Relaxed crystal structures

Al2WN3 (P3m1), relaxed in r2SCAN:
{"group": "P3m1", "cell": {"a": 2.996, "c": 8.083}, "sites": [["W", "1a", 0, 0, 0], ["N", "1b", "1/3", "2/3", 0.1464], ["Al", "1b", "1/3", "2/3", 0.3743], ["N", "1c", "2/3", "1/3", 0.4585], ["Al", "1c", "2/3", "1/3", 0.6882], ["N", "1b", "1/3", "2/3", 0.7788]]}

Al2TaN3 (P3m1), relaxed in r2SCAN:
{"group": "P3m1", "cell": {"a": 3.05, "c": 7.857}, "sites": [["Ta", "1a", 0, 0, 0], ["N", "1b", "1/3", "2/3", 0.1516], ["Al", "1b", "1/3", "2/3", 0.383], ["N", "1c", "2/3", "1/3", 0.4716], ["Al", "1c", "2/3", "1/3", 0.7045], ["N", "1b", "1/3", "2/3", 0.7979]]}

Al2WCl2 (I4/mmm), relaxed in r2SCAN:
{"group": "I4/mmm", "cell": {"a": 3.033, "c": 21.609}, "sites": [["W", "2a", 0, 0, 0], ["Al", "4e", 0, 0, 0.4189], ["Cl", "4e", 0, 0, 0.3221]]}

Al12W5N13 (I-4m2), relaxed in r2SCAN:
{"group": "I-4m2", "cell": {"a": 3.091, "c": 71.038}, "sites": [["N", "2a", 0, 0, 0], ["Al", "4f", 0, 0.5, 0.0154], ["N", "4e", 0, 0, 0.4693], ["Al", "4f", 0, 0.5, 0.9539], ["N", "4e", 0, 0, 0.0615], ["Al", "4f", 0, 0.5, 0.0769], ["N", "4e", 0, 0, 0.4078], ["Al", "4f", 0, 0.5, 0.8924], ["N", "4e", 0, 0, 0.123], ["Al", "4f", 0, 0.5, 0.1384], ["N", "4e", 0, 0, 0.3463], ["Al", "4f", 0, 0.5, 0.8309], ["N", "4e", 0, 0, 0.1843], ["W", "4f", 0, 0.5, 0.2044], ["W", "4f", 0, 0.5, 0.7724], ["W", "2c", 0, 0.5, 0.25]]}

Al2WN3 (I4/mmm), relaxed in r2SCAN:
{"group": "I4/mmm", "cell": {"a": 2.933, "c": 12.822}, "sites": [["W", "2a", 0, 0, 0], ["N", "2b", 0, 0, 0.5], ["N", "4e", 0, 0, 0.1735], ["Al", "4e", 0, 0, 0.3289]]}

Al2WCN2 (R3m), relaxed in r2SCAN:
{"group": "R3m", "cell": {"a": 3.07, "c": 23.302}, "sites": [["W", "3a", 0, 0, 0], ["N", "3a", 0, 0, 0.3832], ["Al", "3a", 0, 0, 0.4626], ["N", "3a", 0, 0, 0.1572], ["Al", "3a", 0, 0, 0.2369], ["C", "3a", 0, 0, 0.6079]]}

Al2WCN2 (R3m), relaxed in r2SCAN:
{"group": "R3m", "cell": {"a": 3.036, "c": 47.027}, "sites": [["W", "3a", 0, 0, 0], ["C", "3a", 0, 0, 0.6952], ["W", "3a", 0, 0, 0.0586], ["N", "3a", 0, 0, 0.4172], ["Al", "3a", 0, 0, 0.4567], ["N", "3a", 0, 0, 0.1374], ["Al", "3a", 0, 0, 0.1771], ["N", "3a", 0, 0, 0.5245], ["Al", "3a", 0, 0, 0.5642], ["N", "3a", 0, 0, 0.2448], ["Al", "3a", 0, 0, 0.2845], ["C", "3a", 0, 0, 0.6369]]}

WAl2C2O (R3m), relaxed in r2SCAN:
{"group": "R3m", "cell": {"a": 3.095, "c": 23.967}, "sites": [["W", "3a", 0, 0, 0], ["C", "3a", 0, 0, 0.3817], ["Al", "3a", 0, 0, 0.4595], ["O", "3a", 0, 0, 0.1605], ["Al", "3a", 0, 0, 0.2406], ["C", "3a", 0, 0, 0.6046]]}

Al2WCN2 (P3m1), relaxed in r2SCAN:
{"group": "P3m1", "cell": {"a": 3.052, "c": 31.233}, "sites": [["W", "1a", 0, 0, 0], ["C", "1c", "2/3", "1/3", 0.043], ["W", "1a", 0, 0, 0.088], ["N", "1b", "1/3", "2/3", 0.1257], ["Al", "1b", "1/3", "2/3", 0.1853], ["N", "1a", 0, 0, 0.2062], ["Al", "1a", 0, 0, 0.266], ["N", "1b", "1/3", "2/3", 0.2871], ["Al", "1b", "1/3", "2/3", 0.3469], ["N", "1a", 0, 0, 0.3676], ["Al", "1a", 0, 0, 0.4273], ["C", "1b", "1/3", "2/3", 0.4553], ["W", "1c", "2/3", "1/3", 0.4997], ["N", "1a", 0, 0, 0.5371], ["Al", "1a", 0, 0, 0.5963], ["N", "1c", "2/3", "1/3", 0.6174], ["Al", "1c", "2/3", "1/3", 0.6768], ["C", "1a", 0, 0, 0.7052], ["W", "1b", "1/3", "2/3", 0.7493], ["N", "1c", "2/3", "1/3", 0.7867], ["Al", "1c", "2/3", "1/3", 0.846], ["N", "1b", "1/3", "2/3", 0.867], ["Al", "1b", "1/3", "2/3", 0.9265], ["C", "1c", "2/3", "1/3", 0.9553]]}

Al2WCN2 (P3m1), relaxed in PBEsol:
{"group": "P3m1", "cell": {"a": 3.041, "c": 31.333}, "sites": [["W", "1a", 0, 0, 0], ["C", "1c", "2/3", "1/3", 0.0426], ["W", "1a", 0, 0, 0.0877], ["N", "1b", "1/3", "2/3", 0.1252], ["Al", "1b", "1/3", "2/3", 0.1848], ["N", "1a", 0, 0, 0.2059], ["Al", "1a", 0, 0, 0.2656], ["N", "1b", "1/3", "2/3", 0.2869], ["Al", "1b", "1/3", "2/3", 0.3466], ["N", "1a", 0, 0, 0.3676], ["Al", "1a", 0, 0, 0.4272], ["C", "1b", "1/3", "2/3", 0.4558], ["W", "1c", "2/3", "1/3", 0.4997], ["N", "1a", 0, 0, 0.5371], ["Al", "1a", 0, 0, 0.5962], ["N", "1c", "2/3", "1/3", 0.6175], ["Al", "1c", "2/3", "1/3", 0.6769], ["C", "1a", 0, 0, 0.7059], ["W", "1b", "1/3", "2/3", 0.7496], ["N", "1c", "2/3", "1/3", 0.7869], ["Al", "1c", "2/3", "1/3", 0.846], ["N", "1b", "1/3", "2/3", 0.8673], ["Al", "1b", "1/3", "2/3", 0.9267], ["C", "1c", "2/3", "1/3", 0.9562]]}
